Relaxed surfaces of HfMnMoO7 (P-3)

Miller indices refer to the conventional cell with roughly a = 5.0 Å, c = 11.5 Å. A slab's termination, or an adsorbate's site, needn't be the most stable one. Unless it was free, the lattice is the bulk crystal's, which may come from another functional.

A (0001) slab (2 Hf, 2 Mn, 2 Mo and 14 O atoms, net moment 6 μB), relaxed in r2SCAN+rVV10+U:
20
Lattice="4.988 0 0 -2.494 4.3197 0 0 0 26.7339" pbc="T T F"
O 2.494 1.44 7.54
Mo 2.494 1.44 9.22
O 1.583 0.042 9.887
O 4.16 1.35 9.887
O 1.739 2.927 9.887
Hf 0 0 11.188
O 3.217 0.006 12.35
O 0.891 1.53 12.35
O 3.374 2.783 12.35
Mn 2.494 1.44 13.376
Mn 0 2.88 13.358
O -0.88 1.537 14.384
O 1.603 2.789 14.384
O -0.723 4.313 14.384
Hf 0 0 15.546
O 0.755 1.392 16.847
O -1.666 2.97 16.847
O 0.911 4.277 16.847
Mo 0 2.88 17.514
O 0 2.88 19.194

A (0001) slab (4 Hf, 4 Mn, 4 Mo and 28 O atoms, net moment 12 μB), relaxed in r2SCAN+rVV10+U with the first 22 atoms held:
40
Lattice="4.988 0 0 -2.494 4.3197 0 0 0 38.506" pbc="T T F"
Mn 2.494 1.44 13.374
Mn 0 2.88 13.36
O -0.882 1.537 14.384
O 1.604 2.788 14.384
O -0.722 4.315 14.384
Hf 0 0 15.543
O 0.73 1.399 16.848
O -1.648 2.988 16.848
O 0.918 4.253 16.848
Mo 0 2.88 17.54
O 0 2.88 19.234
O 2.494 1.44 19.272
Mo 2.494 1.44 20.966
O 1.576 0.067 21.658
O 4.142 1.332 21.658
O 1.764 2.921 21.658
Hf 0 0 22.963
O 3.216 0.005 24.122
O 0.89 1.532 24.122
O 3.376 2.783 24.122
Mn 2.494 1.44 25.146
Mn 0 2.88 25.132
O 2.494 1.44 7.54
Mo 2.494 1.44 9.22
O 1.583 0.042 9.887
O 4.16 1.35 9.887
O 1.739 2.927 9.887
Hf 0 0 11.188
O 3.217 0.006 12.35
O 0.891 1.53 12.35
O 3.374 2.783 12.35
O -0.88 1.537 26.156
O 1.603 2.789 26.156
O -0.723 4.313 26.156
Hf 0 0 27.318
O 0.755 1.392 28.619
O -1.666 2.97 28.619
O 0.911 4.277 28.619
Mo 0 2.88 29.286
O 0 2.88 30.966
